Relaxed surfaces of GdAl23Si5GeO48 (P1)

Miller indices refer to the conventional cell with roughly a = 11.8 Å, b = 8.6 Å, c = 9.1 Å, alpha = 90.0°, beta = 125.2°, gamma = 90.0°. A slab's termination, or an adsorbate's site, needn't be the most stable one. Unless it was free, the lattice is the bulk crystal's, which may come from another functional.

A (001) slab (46 Al, 2 Gd, 2 Ge, 96 O and 10 Si atoms, net moment 14 μB), relaxed in r2SCAN with the first 55 atoms held:
156
Lattice="8.5829 0 0 0.0201 11.8337 0 0 0 29.3252" pbc="T T F"
O 0.031 3.867 12.341
O 2.892 3.865 12.343
O 5.711 3.853 12.325
O 7.147 9.728 12.278
O 1.5 9.757 12.264
O 4.293 9.785 12.323
Al 1.385 11.649 12.996
Al 7.234 11.63 12.998
Al 0.016 5.693 13.081
Al 2.869 5.76 13.076
Al 5.744 5.754 13.066
Al 4.343 11.614 13.095
O 1.461 1.639 13.428
O 7.141 1.63 13.417
O 4.298 1.639 13.495
O 2.878 7.587 13.469
O 5.735 7.583 13.476
Al 0.005 2.558 13.554
Al 2.866 2.614 13.643
Al 5.737 2.605 13.622
Al 1.485 8.62 13.593
Al 7.135 8.605 13.609
O 0.022 7.608 13.661
Al 4.306 8.568 13.656
O 0.025 11.225 14.122
O 2.863 11.205 14.124
O 1.448 5.349 14.21
O 7.167 5.322 14.174
O 4.302 5.395 14.154
O 5.783 11.181 14.162
O 0.01 3.389 15.115
O 2.801 3.506 15.167
O 5.796 3.463 15.152
O 1.531 9.314 15.218
O 7.116 9.299 15.235
O 4.309 9.418 15.203
Si 1.349 4.429 15.715
Si 7.189 4.472 15.736
Si 2.898 10.483 15.741
Ge 4.328 4.574 15.758
Si 5.743 10.476 15.757
Al 0.034 10.622 15.764
O 8.586 5.421 16.239
O 5.854 5.617 16.317
Gd 0.025 7.591 16.267
O 4.318 11.533 16.257
O 7.083 11.545 16.331
O 1.569 11.557 16.312
O 2.823 5.71 16.408
O 1.464 3.7 17.26
O 7.145 3.682 17.268
O 2.91 9.739 17.339
O 5.717 9.735 17.338
O 4.305 3.742 17.353
O 0.056 9.655 17.369
O 2.554 10.301 7.471
O 5.52 10.579 7.54
O 1.595 4.678 7.635
O 8.253 10.423 7.626
O 7.137 4.609 7.677
O 4.363 4.745 7.69
O 1.101 0.606 8.047
Si 1.167 10.862 8.204
Al 0.078 5.169 8.348
Ge 3.976 10.858 8.329
Si 6.891 10.886 8.4
Si 2.942 5.029 8.451
Si 5.778 5.02 8.463
O 6.664 0.632 8.855
O 3.608 0.638 8.976
Gd 8.519 2.08 8.974
O 5.794 6.537 9.049
O 2.919 6.541 9.05
O 0.034 6.696 9.108
O 7.035 10.161 9.839
O 1.357 10.334 9.759
O 0.102 4.197 9.87
O 2.955 4.202 9.868
O 5.747 4.182 9.867
O 4.249 10.12 9.878
Al 4.291 7.137 10.264
Al 1.4 7.184 10.296
Al 7.194 7.197 10.279
Si 3.034 1.219 10.41
Al 5.927 1.197 10.452
O 1.7 2.128 10.467
O 7.211 2.282 10.729
O 2.847 8.144 10.726
O 4.378 2.119 10.754
O 5.71 8.113 10.764
O 8.594 8.21 10.858
Al 2.844 9.887 11.035
Al 8.569 10.007 11.046
Al 1.505 4.006 11.074
Al 4.338 4.018 11.084
Al 7.188 4.035 11.105
Al 5.703 9.861 11.091
O 2.9 0.023 11.575
O 4.311 5.875 11.64
O 1.45 5.884 11.67
O 7.189 5.884 11.659
O 8.589 11.727 11.71
O 5.73 11.767 11.675
Al 4.296 0.55 17.847
Si 2.817 6.499 17.826
Al 1.487 0.445 17.916
Al 7.131 0.452 17.899
O 4.25 7.295 17.908
O 1.58 7.523 17.881
O 7.186 7.515 17.896
O 0.019 1.373 17.986
O 2.855 1.493 18.026
O 5.746 1.48 17.995
Al 5.847 6.431 17.961
Al 0.044 3.144 18.292
Al 4.351 9.15 18.359
Al 2.865 3.327 18.483
Al 5.703 3.257 18.471
Al 1.5 9.287 18.474
Al 7.139 9.284 18.503
O 2.605 5.41 18.991
O 1.532 11.067 19.248
O 7.194 11.121 19.234
O 4.336 11.33 19.283
O 5.778 5.521 19.449
O 7.209 3.045 19.647
O 4.303 3.12 19.641
O 5.702 8.915 19.572
O 2.979 8.983 19.628
O 1.385 3.124 19.659
O 0.034 8.883 19.763
Al 3.043 10.711 20.393
O 0.065 5.508 20.484
Al 1.914 5.557 20.624
Al 5.789 11.207 20.617
Al 8.398 7.33 20.722
Al 0.125 10.636 20.751
Al 7.392 4.329 20.946
O 0.295 0.706 21.078
Al 7.413 1.726 21.077
Al 5.109 6.015 21.123
O 5.911 1.004 21.212
Al 1.311 2.268 21.266
O 1.554 7.214 21.286
Al 4.146 3.455 21.352
O 3.423 5.108 21.414
Al 2.788 8.475 21.365
Al 5.769 8.781 21.352
O 6.798 7.255 21.454
O 4.46 10.212 21.484
O 7.064 10.154 21.532
O 4.341 7.608 21.641
O 1.779 10.044 21.559
O 5.789 4.395 21.748
O 2.871 2.414 21.937
O 8.333 3.062 21.863

A (20-1) slab (46 Al, 2 Gd, 2 Ge, 96 O and 10 Si atoms, net moment 14 μB), relaxed in r2SCAN with the first 62 atoms held:
156
Lattice="8.5829 0 0 -0.0075 14.9135 0 0 0 27.6073" pbc="T T F"
Al 4.315 2.739 11.711
Al 1.357 2.84 11.736
Al 7.206 2.837 11.717
O 8.574 4.084 11.722
O 8.565 7.04 11.725
Al -0.005 10.209 11.705
O 5.714 4.1 11.799
Al 2.848 10.22 11.771
Al 5.723 10.23 11.764
O 1.417 11.533 11.848
O 7.16 11.545 11.842
O 4.285 11.557 11.827
O 2.847 4.2 11.89
O 5.832 6.98 11.927
O 1.533 14.444 11.95
O 7.047 14.424 11.939
O 4.283 14.496 11.921
O 2.802 6.898 12.028
Si 2.826 5.513 12.924
Al 5.818 5.498 12.894
Al 1.439 12.997 12.93
Al 4.291 13.015 12.88
Al 7.139 12.993 12.945
O 4.29 2.511 13.598
O 1.453 2.579 13.591
O 7.133 2.588 13.582
O 2.856 9.997 13.626
O 5.714 9.99 13.624
O 0.001 9.808 13.665
O 4.24 5.459 13.791
Gd 0.004 7.212 13.888
O 0.004 12.894 13.897
O 2.882 12.907 13.882
O 5.692 12.894 13.891
O 1.594 5.542 13.959
O 7.101 5.577 14.026
Al 8.581 2.537 14.518
Al 2.858 2.454 14.583
Al 5.73 2.474 14.572
Al 4.285 9.901 14.621
Al 1.464 9.969 14.666
Al 7.113 9.951 14.653
O 0.002 1.06 15.49
O 1.51 8.415 15.507
O 7.094 8.397 15.493
O 2.794 1.019 15.61
O 5.788 1.03 15.567
O 4.288 8.439 15.61
O 7.126 11.38 15.648
O 0.023 3.866 15.71
O 2.884 3.864 15.708
O 5.703 3.881 15.695
O 4.272 11.341 15.709
O 1.479 11.397 15.677
Al 2.85 12.704 15.72
Al 5.732 12.676 15.749
Al 1.48 5.17 15.818
Al 4.294 5.222 15.801
Al 7.134 5.19 15.806
Al -0.004 12.728 15.892
O 1.449 13.866 15.997
O 7.13 13.856 15.979
O 2.869 2.157 7.723
O 5.7 2.151 7.73
O 1.429 9.623 7.71
O 7.136 9.695 7.695
O 0.002 1.979 7.775
O 4.277 9.471 7.774
Al 8.566 9.501 8.516
Al 1.455 1.945 8.579
Al 4.282 1.948 8.572
Al 7.125 1.937 8.569
Al 2.831 9.456 8.58
Al 5.734 9.48 8.56
O 8.554 8.027 9.623
O 1.557 0.536 9.715
O 7.032 0.523 9.702
O 7.131 3.442 9.729
O 2.763 7.996 9.738
O 5.802 8.017 9.689
O 4.286 0.54 9.771
O 4.266 3.414 9.837
O 1.459 3.456 9.761
O -0.001 10.818 9.846
O 2.852 10.857 9.829
O 5.713 10.866 9.827
Al 2.833 4.643 9.978
Al 5.738 4.616 9.977
O 4.285 5.795 10.015
O 1.433 5.875 10.014
O 7.128 5.861 9.999
Al 1.425 12.127 10.036
Al 4.282 12.13 10.038
Al 7.148 12.132 10.037
O -0.002 13.223 10.027
Al 8.57 4.675 10.071
O 2.867 13.274 10.1
O 5.698 13.276 10.094
Si 1.317 7.511 10.63
Al 0 0.066 10.719
Ge 4.314 7.497 10.718
Si 7.172 7.492 10.684
Si 2.846 0.094 10.776
Si 5.742 0.08 10.765
O 2.844 1.726 11.511
O 5.747 1.678 11.504
O 8.579 1.683 11.517
O 1.421 9.06 11.527
O 4.282 9.123 11.549
O 7.149 9.091 11.515
O 0.035 6.276 16.078
O 2.892 6.309 16.126
O 5.693 6.311 16.123
O 4.291 13.736 16.127
Si 1.366 0.536 16.627
Si 7.18 0.527 16.646
Ge 4.324 0.514 16.765
Si 2.886 7.929 16.763
Si 5.718 7.92 16.757
Al 0.017 7.933 16.926
O 7.157 2.18 17.436
Al 0.008 3.353 17.447
O 5.755 9.629 17.368
O 2.848 9.677 17.411
Al 4.319 10.755 17.445
O 1.44 2.153 17.466
Al 2.865 3.365 17.496
Al 5.732 3.376 17.483
O 0.007 9.658 17.48
Al 1.376 10.84 17.48
Al 7.204 10.822 17.46
O 4.294 2.19 17.551
O 8.575 12.046 17.638
O 8.576 0.136 17.674
O 4.298 4.574 17.747
O 7.162 4.572 17.743
O 5.863 0.038 17.819
O 1.442 4.557 17.76
O 1.573 7.496 17.848
O 4.298 7.526 17.821
O 7.04 7.481 17.833
O 5.746 12.008 17.788
O 2.833 12.093 17.819
O 2.743 14.874 17.884
Si 2.84 13.472 18.826
Al 4.301 6.048 18.947
Al 1.475 6.057 18.946
Al 7.131 6.054 18.941
Al 5.793 13.476 18.864
O 4.235 13.484 19.565
O 0.01 5.987 19.744
O 2.885 5.846 19.815
O 5.72 5.848 19.809
O 1.62 13.421 19.835
Gd 0.029 14.752 19.834
O 7.038 13.553 20.018
